Relaxed point defects in Mg2SnGeN4 (I-4)

Each is one defect in a periodic cell, named by the atoms that it adds and removes. Nearby atoms may have rearranged, and its site needn't be the most stable one. Unless it was free, the lattice is the bulk crystal's, which may come from another functional.

One interstitial H atom (Ge5HMg10N20Sn5), relaxed in r2SCAN with the lattice free:
41
Lattice="-7.1133 2.3629 4.5565 7.1414 -2.3755 4.6067 2.4156 7.1784 4.5791" pbc="T T T"
Mg 0.111 2.585 2.215
Ge 2.394 0.001 2.297
H -0.474 0.722 2.566
N -1.189 0.976 3.267
N 3.48 1.084 3.381
N 1.338 3.704 3.397
Sn 4.765 0.002 4.604
Mg -2.329 2.382 4.554
Mg 2.404 2.384 4.602
Sn 0.017 4.772 4.577
N -3.626 1.269 5.753
N 1.13 1.283 5.828
N 5.855 1.313 5.8
N -5.847 3.469 5.802
N -1.057 3.46 5.779
N 3.682 3.495 5.818
N 1.105 6.064 5.788
Ge -0.075 7.085 6.804
Mg 2.41 -0.001 6.912
Ge 0.024 2.38 6.885
Ge 4.777 2.406 6.886
Mg -2.366 4.737 6.857
Mg 2.394 4.773 6.882
N -1.074 1.277 7.942
N -1.091 6.048 7.943
N 3.701 6.073 7.936
N -3.608 8.251 7.929
N 3.709 1.284 7.961
N 1.121 3.472 7.955
N 5.885 3.486 7.957
Mg 0.033 4.782 9.145
Sn 2.412 2.377 9.167
Mg 4.784 4.769 9.156
Sn -2.355 7.157 9.169
Sn 2.498 7.1 9.272
N 3.509 3.665 10.383
N 1.323 5.849 10.402
N 6.063 5.887 10.384
Ge 2.449 4.771 11.474
Mg 0.046 7.161 11.459
Mg 2.432 7.166 13.73
